Relaxed crystal structures

CuAsSe2 (Cm), relaxed in r2SCAN+rVV10:
{"group": "Cm", "cell": {"a": 7.098, "b": 3.839, "c": 6.353, "beta": 92.36}, "sites": [["As", "2a", 0, 0, 0], ["Se", "2a", 0.3904, 0, 0.2217], ["Se", "2a", 0.7521, 0, 0.7096], ["Cu", "2a", 0.4146, 0, 0.5941]]}

TlCuSe (Cmcm), relaxed in r2SCAN+rVV10:
{"group": "Cmcm", "cell": {"a": 6.427, "b": 8.932, "c": 5.386}, "sites": [["Cu", "4a", 0, 0, 0], ["Se", "4c", 0, 0.2045, 0.25], ["Tl", "4c", 0, 0.6227, 0.25]]}

GeTeSe (I212121), relaxed in r2SCAN:
{"group": "I2_12_12_1", "cell": {"a": 6.39, "b": 6.06, "c": 9.986}, "sites": [["Ge", "4c", 0, 0.25, 0.3708], ["Se", "4a", 0.2189, 0, 0.25], ["Te", "4b", 0.25, 0.4909, 0]]}

AgPbSbSe3 (Cm), relaxed in r2SCAN+rVV10:
{"group": "Cm", "cell": {"a": 13.756, "b": 4.145, "c": 6.002, "beta": 116.11}, "sites": [["Sb", "2a", 0.008, 0, 0.033], ["Pb", "2a", 0.3461, 0, 0.3569], ["Ag", "2a", 0.6817, 0, 0.7362], ["Se", "2a", 0.0244, 0, 0.4864], ["Se", "2a", 0.3404, 0, 0.8414], ["Se", "2a", 0.6653, 0, 0.172]]}

AgPbAsSe3 (Cm), relaxed in r2SCAN+rVV10:
{"group": "Cm", "cell": {"a": 13.563, "b": 4.008, "c": 5.957, "beta": 116.06}, "sites": [["As", "2a", 0.018, 0, 0.05], ["Pb", "2a", 0.3529, 0, 0.3547], ["Ag", "2a", 0.6962, 0, 0.7411], ["Se", "2a", 0.0336, 0, 0.4724], ["Se", "2a", 0.3556, 0, 0.844], ["Se", "2a", 0.6623, 0, 0.1528]]}

GeTeSe (Cc), relaxed in r2SCAN+rVV10:
{"group": "Cc", "cell": {"a": 8.487, "b": 8.632, "c": 6.442, "beta": 128.73}, "sites": [["Ge", "4a", 0.987, 0.884, 0], ["Se", "4a", 0.8712, 0.8798, 0.2538], ["Te", "4a", 0.3722, 0.8764, 0.2474]]}

GeTeSe (Pmm2), relaxed in r2SCAN+rVV10:
{"group": "Pmm2", "cell": {"a": 3.701, "b": 3.928, "c": 5.898}, "sites": [["Ge", "1a", 0, 0, 0], ["Se", "1c", 0.5, 0, 0.2606], ["Te", "1b", 0, 0.5, 0.7078]]}
